Relaxed structures: amorphous Co45Fe29B21Ta5

A learned potential made each cell by melting and quenching, and DFT then relaxed it at 0 K.

A cell of the glass, with its volume free (B21Co44Fe29Ta5), relaxed in r2SCAN:
99
Lattice="10.0772 0 0 0 10.0772 0 0 0 10.0772" pbc="T T T"
Co 8.473 8.471 0.315
Fe 5.743 1.483 0.389
Co 6.076 7.547 0.354
Fe 4.437 9.482 0.415
Fe 3.224 3.946 0.59
B 7.997 6.573 0.637
B 2.462 0.262 0.791
Fe 6.442 5.124 0.8
Co 2.367 7.8 0.883
Co 1.423 5.619 0.985
Co 0.639 9.457 0.952
Fe 0.304 3.439 1.308
Co 4.177 6.065 1.302
Co 6.864 9.872 1.524
Co 9.253 1.395 1.621
Co 7.471 2.91 1.72
Fe 9.855 7.186 1.939
Co 3.595 1.68 2.015
B 9.037 9.433 2.143
Fe 8.499 5.064 2.175
B 4.868 0.077 2.402
Fe 7.46 7.64 2.397
B 2.796 5.312 2.499
Co 2.909 9.426 2.513
Co 4.982 8.022 2.574
Co 2.11 3.49 2.737
Fe 4.558 3.885 2.826
B 0.917 8.685 2.881
Ta 1.233 1.099 3.015
Co 5.837 1.741 2.994
Co 0.569 5.262 3.183
Co 6.184 5.807 3.248
Co 2.409 7.203 3.196
B 4.194 6.009 3.357
Co 8.142 0.957 3.554
Co 9.568 2.971 3.554
Fe 7.046 3.618 3.937
Fe 6.368 9.575 3.866
B 8.483 6.475 4.013
Co 9.018 8.664 4.008
B 1.106 3.877 4.518
B 5.024 2.756 4.581
Fe 0.473 7.011 4.616
Ta 3.967 0.478 4.68
Fe 2.67 5.295 4.664
Co 1.612 9.114 4.729
Co 4.442 7.436 4.835
Co 6.858 7.584 4.815
Co 2.975 2.825 4.928
Co 9.938 0.697 5.101
Co 9.125 4.781 5.096
Co 4.908 4.798 5.152
B 7.281 5.627 5.158
B 1.818 1.041 5.363
Co 6.378 1.415 5.405
B 2.433 7.349 5.405
Fe 8.526 2.345 5.679
B 9.914 8.837 5.869
Fe 7.93 9.819 5.963
Co 0.768 2.838 6.101
Fe 8.733 7.189 6.227
Co 5.63 9.136 6.235
Fe 6.866 3.917 6.312
Fe 1.049 5.324 6.409
Co 4.823 2.674 6.572
Co 3.233 8.957 6.611
Co 3.608 6.438 6.79
Fe 6.145 6.414 6.806
B 8.08 5.483 7.028
Co 1.089 9.919 7.006
Co 1.079 7.566 7.106
Fe 3.071 4.24 7.176
B 5.139 4.664 7.275
B 7.122 8.242 7.254
Ta 2.64 1.675 7.41
Co 9.145 3.926 7.535
Fe 9.834 1.563 7.835
Ta 7.145 1.852 7.942
B 9.659 5.998 7.884
Co 8.996 9.012 7.881
Fe 4.776 0.524 8.003
Fe 4.861 8.032 8.201
Co 6.94 4.576 8.545
Co 7.857 6.937 8.633
Fe 4.884 3.237 8.846
Ta 1.175 3.888 8.823
Fe 2.484 6.329 8.905
B 0.474 9.794 8.947
Co 4.777 5.721 8.99
Co 2.484 9.274 8.996
Fe 6.695 9.441 8.983
Fe 0.32 7.504 9.389
Fe 8.708 0.551 9.738
Fe 8.726 2.975 9.737
Co 3.421 1.687 9.792
Co 9.321 5.335 9.845
Co 1.019 1.542 9.942
B 6.666 3.206 9.943
B 4.025 7.474 9.966

A cell of the glass, with its volume free (B21Co46Fe29Ta5), relaxed in r2SCAN:
101
Lattice="10.1516 0 0 0 10.1516 0 0 0 10.1516" pbc="T T T"
Fe 8.077 0.672 0.11
Co 2.946 1.391 0.147
B 6.94 2.578 0.348
Co 5.629 0.913 0.428
Co 3.896 6.203 0.576
Co 0.459 10.074 0.595
Fe 2.147 3.979 0.7
Fe 2.327 8.512 0.721
Co 6.043 5.144 0.808
B 0.025 3.232 1.001
B 4.019 9.859 1.047
Co 8.211 3.885 1.348
Co 10.109 7.839 1.345
Co 8.032 6.419 1.371
Fe 6.579 8.834 1.382
Co 10.147 5.368 1.542
B 8.76 9.541 1.629
B 4.202 1.318 1.796
B 3.446 2.844 1.843
Co 9.31 1.557 1.949
Co 1.442 1.951 1.975
Co 5.877 2.879 2.132
Co 2.192 6.13 2.177
Co 4.021 7.892 2.323
Co 7.139 0.789 2.403
Co 2.478 10.12 2.362
Fe 4.352 4.712 2.467
B 6.836 4.718 2.523
Co 6.022 6.766 2.809
Co 0.026 3.644 3.042
B 9.898 6.901 3.01
Co 8.167 8.11 3.028
Co 4.923 10.011 2.956
Fe 0.229 9.653 3.09
Co 2.364 3.78 3.457
Co 8.455 5.487 3.55
Co 1.746 7.961 3.48
Fe 3.691 1.883 3.698
Fe 8.052 2.908 3.655
Fe 0.865 5.57 4.117
Co 8.465 0.127 4.2
Fe 3.403 6.049 4.201
Co 0.285 1.657 4.272
Fe 6.316 4.694 4.399
Co 6.426 9.232 4.542
Ta 6.059 1.747 4.609
Fe 2.28 0.055 4.701
Co 4.179 8.264 4.885
B 4.344 0.175 4.978
B 2.078 2.264 4.954
Co 6.883 7.049 5.024
Fe 4.363 3.929 5.281
Ta 9.315 7.393 5.251
Co 9.565 3.837 5.407
B 5.055 6.233 5.358
B 7.991 5.315 5.551
Fe 2.067 4.174 5.866
Ta 1.919 7.46 5.897
Fe 8.628 1.553 5.963
Fe 0.219 9.773 5.975
B 0.493 5.567 6.125
Fe 3.597 1.851 6.265
Co 7.197 3.43 6.384
Co 5.573 0.093 6.596
Fe 7.829 9.276 6.599
Co 1.053 1.809 6.748
B 5.653 2.136 6.809
Co 6.271 5.475 6.752
Co 3.693 5.75 6.815
Fe 3.124 9.757 6.9
Fe 5.416 7.8 7.021
B 0.521 3.948 7.254
Co 9.041 5.34 7.267
Co 7.636 7.186 7.697
Co 10.106 7.808 7.664
Co 9.126 2.864 7.823
Fe 4.84 3.781 7.781
Co 1.401 5.64 7.883
Co 9.18 0.393 8.085
B 2.473 1.258 8.246
B 4.682 9.388 8.222
Fe 2.445 3.354 8.321
Fe 4.579 1.357 8.449
Fe 6.972 1.871 8.407
Ta 3.01 7.581 8.482
Fe 1.241 9.759 8.482
Co 5.167 6.006 8.785
Co 6.673 9.487 8.759
Ta 7.383 4.564 9.017
B 3.245 5.159 8.959
B 3.292 9.882 9.168
Fe 0.023 4.279 9.386
Co 9.321 6.41 9.491
Co 0.551 1.931 9.571
B 0.678 8.04 9.582
Fe 8.766 8.691 9.634
Co 6.817 7.242 9.826
B 8.676 2.693 9.88
Co 4.761 8.477 10.007
Fe 4.616 3.41 10.135
Fe 1.527 6.212 10.114

A cell of the glass, with its volume free (B21Co44Fe29Ta5), relaxed in r2SCAN:
99
Lattice="10.0711 0 0 0 10.0711 0 0 0 10.0711" pbc="T T T"
Fe 5.507 6.479 0.107
Co 3.033 3.19 0.222
Co 2.385 9.206 0.276
B 0.908 2.762 0.444
Co 4.973 8.775 0.366
Co 3.989 0.971 0.466
Ta 9.708 8.183 0.457
Fe 9.843 0.818 0.584
B 7.116 3.867 0.75
B 2.04 5.032 0.726
Co 0.022 5.223 0.811
Co 7.771 5.763 0.969
Co 5.377 2.848 1.097
Co 8.993 3.199 1.057
Fe 3.386 7.132 1.273
Fe 1.94 1.227 1.649
Co 7.034 7.903 1.601
B 7.993 1.426 1.658
B 5.987 4.727 1.749
Co 3.876 4.823 1.658
Fe 6.07 0.49 1.818
Fe 8.51 9.58 2.133
Co 1.466 3.74 2.225
Co 1.254 6.494 2.297
Fe 3.682 9.577 2.304
B 5.38 8.561 2.522
Co 1.044 9.217 2.517
Co 3.717 2.287 2.606
Co 5.464 6.463 2.681
Fe 7.16 3.021 2.877
Fe 9.155 7.122 2.95
Ta 9.841 1.893 2.994
Co 9.245 4.664 2.961
B 2.617 7.933 2.993
B 2.959 3.99 3.478
Co 5.048 4.137 3.567
Co 3.225 6.025 3.709
B 5.27 9.908 3.752
Fe 7.337 0.818 3.937
Co 7.285 5.562 4.023
Fe 6.98 8.326 3.97
Fe 9.369 9.354 4.162
B 1.09 0.243 4.366
Co 3.145 0.189 4.396
Co 1.974 2.294 4.355
Fe 4.319 8.043 4.444
Co 5.111 1.848 4.453
Ta 0.971 5.033 4.613
Fe 1.423 7.835 4.605
B 6.477 3.681 4.844
Fe 8.61 3.375 4.882
Co 5.207 5.789 5.196
Co 8.996 7.377 5.324
Co 9.678 1.361 5.397
B 8.805 5.402 5.36
Co 3.262 4.064 5.466
Co 7.001 1.949 5.944
Fe 5.451 9.722 5.919
B 1.693 0.808 5.959
Fe 3.08 6.408 6.143
Co 6.724 7.283 6.146
Co 7.888 9.665 6.062
Fe 0.262 9.259 6.294
Fe 3.67 1.587 6.418
Co 2.797 8.956 6.444
Co 5.211 3.476 6.518
Co 7.278 4.525 6.624
B 4.655 7.808 6.615
Co 1.337 2.774 6.656
B 1.762 4.748 6.799
Fe 9.728 4.446 6.985
B 8.515 6.205 6.96
B 0.425 1.041 7.198
Ta 0.827 6.851 7.164
Co 8.803 2.337 7.432
Co 4.988 5.938 7.532
B 6.743 2.774 7.832
Fe 8.482 8.224 7.842
Co 6.758 0.598 7.876
Fe 3.321 3.757 7.868
Co 5.993 8.348 8.223
Co 4.117 9.944 8.255
Co 7.081 6.131 8.41
Fe 1.209 9.09 8.419
Co 9.239 0.298 8.49
Co 4.867 2.112 8.635
Fe 3.536 7.703 8.565
Ta 1.993 1.481 8.842
Co 1.124 4.293 8.849
Fe 8.25 4.067 9
Fe 9.298 6.197 8.984
Fe 5.673 4.215 9.137
B 9.726 2.512 9.294
Co 3.445 5.481 9.382
B 5.696 0.415 9.594
B 7.533 7.528 9.719
Fe 7.285 1.965 9.801
Fe 1.548 6.798 9.753
Co 7.482 9.558 9.962

A cell of the glass, with its volume free (B21Co46Fe29Ta5), relaxed in r2SCAN:
101
Lattice="10.1489 0 0 0 10.1489 0 0 0 10.1489" pbc="T T T"
Co 2.681 6.676 0.117
Fe 9.808 9.045 0.099
Fe 5.618 9.97 0.135
B 7.564 1.055 0.228
B 6.217 4.093 0.272
Co 7.989 3.008 0.61
B 0.932 1.122 0.802
Co 1.402 4.771 0.798
B 9.195 5.003 1.023
Fe 2.92 0.283 1.298
B 4.57 1.532 1.25
Fe 2.779 2.839 1.433
Co 0.088 3.017 1.402
Fe 7.507 9.254 1.402
Fe 5.38 7.737 1.465
Co 8.283 6.892 1.646
Co 4.905 3.715 1.695
Fe 9.105 0.899 1.82
Co 2.889 8.225 1.921
Co 6.48 1.636 1.969
Co 7.144 4.808 2.013
Ta 0.696 6.816 2.027
Fe 3.527 5.607 2.059
Fe 0.872 9.56 2.182
Fe 5.167 9.844 2.632
Co 1.491 1.586 2.844
Co 9.436 4.919 3.023
Co 4.146 1.742 3.209
Fe 8.265 2.748 3.165
B 6.076 3.514 3.204
Fe 1.804 4.292 3.302
Fe 9.09 8.501 3.313
B 0.179 2.911 3.417
B 7.721 6.204 3.46
Co 7.525 0.185 3.631
Fe 5.475 5.805 3.554
B 2.469 6.718 3.568
Co 6.628 8.006 3.573
Co 4.112 7.926 3.823
Fe 2.877 10.043 3.966
Co 1.348 8.358 4.082
Co 6.318 1.982 4.424
Co 4.462 3.708 4.512
Co 7.297 4.437 4.513
Ta 9.845 0.765 4.605
Co 1.046 5.985 4.849
Fe 2.312 2.261 5.039
Co 3.543 5.795 5.004
Co 9.86 3.78 5.127
Co 8.932 6.309 5.061
B 6.922 6.492 5.099
Fe 5.35 9.96 5.105
B 4.465 1.849 5.38
B 8.05 2.715 5.358
B 2.211 4.294 5.375
Co 7.86 8.851 5.485
B 3.55 0.524 5.908
Fe 5.208 7.661 5.874
Fe 10.124 8.172 5.894
Co 2.61 7.669 5.965
Co 5.582 5.365 6.201
Co 1.672 9.945 6.204
Fe 7.445 0.832 6.261
B 0.845 1.677 6.36
Co 5.904 2.953 6.435
B 2.138 5.634 6.625
Co 3.658 4.04 6.918
Ta 7.885 4.631 6.904
B 6.347 9.181 6.897
Co 9.199 2.335 6.966
Co 1.22 3.601 7.042
Co 7.363 7.182 6.986
Co 0.05 5.954 7.154
Fe 2.83 1.763 7.432
Fe 9.772 0.046 7.45
Co 3.628 9.298 7.467
Co 5.354 0.761 7.616
Fe 3.948 6.403 7.886
B 0.686 1.855 8.08
B 4.689 2.617 8.113
Co 9.187 8.139 8.12
Ta 1.502 7.904 8.239
B 6.397 6.193 8.321
Fe 7.442 2.313 8.421
Co 5.759 4.297 8.424
B 8.552 6.268 8.364
Co 5.535 8.192 8.46
Fe 7.52 9.931 8.619
Fe 1.873 5.181 8.653
Ta 9.723 3.964 9.045
Co 1.563 0.148 9.08
Co 3.72 1.149 9.45
Co 9.508 1.375 9.559
Co 1.659 2.594 9.601
Fe 3.7 3.996 9.588
Co 7.413 7.68 9.721
Co 3.567 8.732 9.722
Co 7.651 5.278 9.813
Co 9.972 6.45 9.789
Fe 5.723 2.226 9.894
Fe 5.201 5.978 10.126
